Relaxed structures from a DFT study of BCl3 adsorbed on bare monoclinic HfO2(001)

They can include metastable forms and reference structures, such as a clean host or a free molecule. Learned potentials proposed many of the starting structures, and made any amorphous part.

A slab (BCl3Hf32O64), relaxed in r2SCAN+rVV10 with the first 24 atoms held:
100
Lattice="10.179 0 0 0 10.3684 0 0 0 31" pbc="T T F"
O 4.043 3.686 5
O 9.132 3.686 5
O 4.043 8.87 5
O 9.132 8.87 5
O 1.29 1.035 5.263
O 6.38 1.035 5.263
O 1.29 6.219 5.263
O 6.38 6.219 5.263
Hf 2.806 4.949 5.895
Hf 7.896 4.949 5.895
Hf 2.806 10.133 5.895
Hf 7.896 10.133 5.895
Hf 0.106 2.399 6.099
Hf 5.196 2.399 6.099
Hf 0.106 7.583 6.099
Hf 5.196 7.583 6.099
O 1.55 3.67 6.667
O 6.64 3.67 6.667
O 1.55 8.854 6.667
O 6.64 8.854 6.667
O 3.633 1.3 6.998
O 8.723 1.3 6.998
O 3.633 6.484 6.998
O 8.723 6.484 6.998
O 3.931 3.967 7.584
O 9.024 3.967 7.57
O 9.015 9.143 7.587
O 3.926 9.16 7.593
O 0.872 1.597 7.98
O 5.955 1.606 7.999
O 0.873 6.786 7.999
O 5.956 6.79 8
Hf 2.475 2.803 8.463
Hf 7.569 2.806 8.46
Hf 2.469 7.995 8.468
Hf 7.552 8 8.472
Hf 4.732 0.246 8.827
Hf 9.848 0.222 8.808
Hf 4.749 5.409 8.827
Hf 9.843 5.405 8.818
O 1.26 4.192 9.272
O 6.325 4.171 9.287
O 1.23 9.335 9.299
O 6.317 9.379 9.289
O 3.174 1.294 9.707
O 8.284 1.287 9.716
O 8.274 6.484 9.724
O 3.179 6.492 9.755
O 8.707 3.841 10.128
O 3.631 3.858 10.177
O 3.576 9.022 10.194
O 8.65 9.006 10.198
O 0.482 0.978 10.611
O 5.545 1.028 10.699
O 0.417 6.139 10.709
O 5.522 6.17 10.679
Hf 2.071 4.933 11.112
Hf 7.178 4.97 11.085
Hf 7.135 10.137 11.087
Hf 2.06 10.151 11.105
Hf 9.489 2.397 11.423
Hf 4.4 2.483 11.514
Hf 4.246 7.519 11.476
Hf 9.355 7.517 11.496
O 0.975 3.465 11.861
O 5.823 8.791 11.907
O 6.015 3.629 12.006
O 0.703 8.854 11.957
O 2.929 1.286 12.313
O 7.933 1.282 12.324
O 7.843 6.419 12.358
O 2.693 6.465 12.403
O 8.498 3.835 12.737
O 3.229 3.988 12.854
O 3.083 9.1 12.86
O 8.166 9.104 12.883
O 0.201 1.512 13.24
O 5.075 6.72 13.338
O 10.151 6.767 13.384
O 5.217 1.735 13.451
Hf 6.981 2.669 13.728
Hf 6.558 8.033 13.735
Hf 1.776 2.716 13.81
Hf 1.412 8.11 13.816
Hf 4.005 0.222 13.959
Hf 9.127 0.215 13.987
Hf 9.108 5.223 14.12
Hf 3.623 5.65 14.181
O 0.494 4.117 14.472
O 5.485 9.37 14.649
O 6.954 4.436 14.743
O 0.267 9.353 14.79
O 2.592 1.125 14.874
O 7.934 1.427 14.947
O 7.572 6.714 14.947
O 2.509 6.962 15.005
B 7.027 5.578 15.592
Cl 3.231 3.793 15.78
Cl 5.417 5.992 16.445
Cl 8.596 5.079 16.748

A slab (BCl3Hf32O64), relaxed in r2SCAN+rVV10 with the first 24 atoms held:
100
Lattice="10.179 0 0 0 10.3684 0 0 0 31" pbc="T T F"
O 4.043 3.686 5
O 9.132 3.686 5
O 4.043 8.87 5
O 9.132 8.87 5
O 1.29 1.035 5.263
O 6.38 1.035 5.263
O 1.29 6.219 5.263
O 6.38 6.219 5.263
Hf 2.806 4.949 5.895
Hf 7.896 4.949 5.895
Hf 2.806 10.133 5.895
Hf 7.896 10.133 5.895
Hf 0.106 2.399 6.099
Hf 5.196 2.399 6.099
Hf 0.106 7.583 6.099
Hf 5.196 7.583 6.099
O 1.55 3.67 6.667
O 6.64 3.67 6.667
O 1.55 8.854 6.667
O 6.64 8.854 6.667
O 3.633 1.3 6.998
O 8.723 1.3 6.998
O 3.633 6.484 6.998
O 8.723 6.484 6.998
O 3.926 3.959 7.586
O 9.016 3.976 7.592
O 3.935 9.152 7.569
O 9.021 9.151 7.584
O 0.867 1.606 8
O 5.962 1.602 7.999
O 0.865 6.79 7.999
O 5.962 6.782 7.98
Hf 2.463 2.815 8.471
Hf 7.559 2.811 8.468
Hf 2.48 7.99 8.46
Hf 7.565 7.987 8.463
Hf 4.753 0.221 8.817
Hf 9.839 0.225 8.826
Hf 4.758 5.406 8.807
Hf 9.822 5.43 8.827
O 1.227 4.195 9.288
O 6.319 4.151 9.299
O 1.236 9.356 9.286
O 6.349 9.377 9.271
O 3.185 1.3 9.723
O 3.195 6.471 9.716
O 8.264 6.479 9.707
O 8.268 1.307 9.755
O 3.617 9.025 10.127
O 3.56 3.822 10.197
O 8.665 3.838 10.194
O 8.72 9.042 10.175
O 5.571 6.162 10.611
O 0.432 0.985 10.678
O 5.506 0.953 10.709
O 0.456 6.211 10.698
Hf 2.045 4.952 11.087
Hf 7.149 4.966 11.105
Hf 7.16 10.117 11.11
Hf 2.088 10.154 11.084
Hf 4.399 7.581 11.422
Hf 4.266 2.333 11.495
Hf 9.335 2.335 11.476
Hf 9.489 7.667 11.512
O 0.733 3.606 11.906
O 6.065 8.648 11.86
O 5.792 3.669 11.956
O 0.925 8.813 12.004
O 2.844 6.467 12.324
O 8.018 6.47 12.313
O 2.751 1.238 12.356
O 7.782 1.279 12.402
O 3.408 9.021 12.734
O 3.076 3.921 12.882
O 8.171 3.915 12.859
O 8.319 9.171 12.853
O 5.29 6.697 13.24
O 10.164 1.535 13.337
O 5.059 1.585 13.383
O 0.127 6.919 13.45
Hf 1.468 2.847 13.734
Hf 1.891 7.853 13.726
Hf 6.5 2.926 13.816
Hf 6.866 7.898 13.809
Hf 4.035 5.4 13.986
Hf 9.095 5.405 13.958
Hf 4.018 0.039 14.119
Hf 8.711 0.466 14.18
O 5.583 9.303 14.467
O 0.396 4.184 14.648
O 1.865 9.621 14.741
O 5.355 4.17 14.789
O 2.482 1.53 14.947
O 7.682 6.308 14.873
O 2.844 6.612 14.947
O 7.596 1.777 15.004
B 1.937 0.393 15.591
Cl 8.317 8.977 15.779
Cl 0.325 0.808 16.442
Cl 3.501 10.262 16.749
